Relaxed structures: V(110) on Al-ended Ti2AlN(0001) (211 MAX structure)

The metal film is strained to fit the substrate, and the learned potential PET-MAD placed it. DFT then relaxed the substrate's upper half and the film's two nearest planes, with the rest of the film rigid.

The substrate's slab alone (10 Al, 10 N and 20 Ti atoms), relaxed in r2SCAN+rVV10:
40
Lattice="4.4564 2.5729 0 -5.9418 5.1458 0 0 0 30.8973" pbc="T T F"
Ti -0.002 1.717 5.5
Ti 2.969 1.717 5.5
Ti -4.458 4.29 5.5
Ti -1.487 4.29 5.5
Ti 1.484 4.29 5.5
N -0.002 0.002 6.629
N -1.488 2.575 6.629
N 1.483 2.575 6.629
N -2.973 5.148 6.629
N -0.002 5.148 6.629
Ti 1.484 0.859 7.791
Ti -2.973 3.432 7.791
Ti -0.002 3.432 7.791
Ti 2.969 3.432 7.791
Ti -1.487 6.005 7.791
Al 0 1.715 10.035
Al 2.971 1.715 10.035
Al -4.456 4.288 10.035
Al -1.485 4.288 10.035
Al 1.486 4.288 10.035
Ti 1.486 0.858 12.27
Ti -2.971 3.43 12.27
Ti 0 3.43 12.27
Ti 2.971 3.43 12.27
Ti -1.485 6.003 12.27
N 0 0 13.432
N -1.485 2.573 13.432
N 1.486 2.573 13.432
N -2.971 5.146 13.432
N 0 5.146 13.432
Ti 0 1.715 14.613
Ti 2.971 1.715 14.613
Ti -4.456 4.288 14.613
Ti -1.485 4.288 14.613
Ti 1.486 4.288 14.613
Al 1.486 0.858 16.838
Al -2.971 3.431 16.838
Al 0 3.431 16.838
Al 2.971 3.431 16.838
Al -1.485 6.003 16.838

The strained film alone (24 V atoms), relaxed in r2SCAN+rVV10:
24
Lattice="4.4564 2.5729 0 -5.9418 5.1458 0 0 0 30.8973" pbc="T T F"
V -0.488 2.214 19.289
V 1.74 3.501 19.289
V -2.469 3.93 19.289
V -0.24 5.216 19.289
V -4.449 5.645 19.289
V -2.221 6.931 19.289
V -0.612 0.713 21.241
V 1.617 1.999 21.241
V -2.592 2.428 21.241
V -0.364 3.715 21.241
V -4.573 4.144 21.241
V -2.345 5.43 21.241
V -0.488 2.213 23.318
V 1.74 3.5 23.318
V -2.469 3.928 23.318
V -0.241 5.215 23.318
V -4.45 5.644 23.318
V -2.221 6.93 23.318
V -0.612 0.712 25.422
V 1.616 1.999 25.422
V -2.593 2.428 25.422
V -0.365 3.714 25.422
V -4.574 4.143 25.422
V -2.345 5.429 25.422
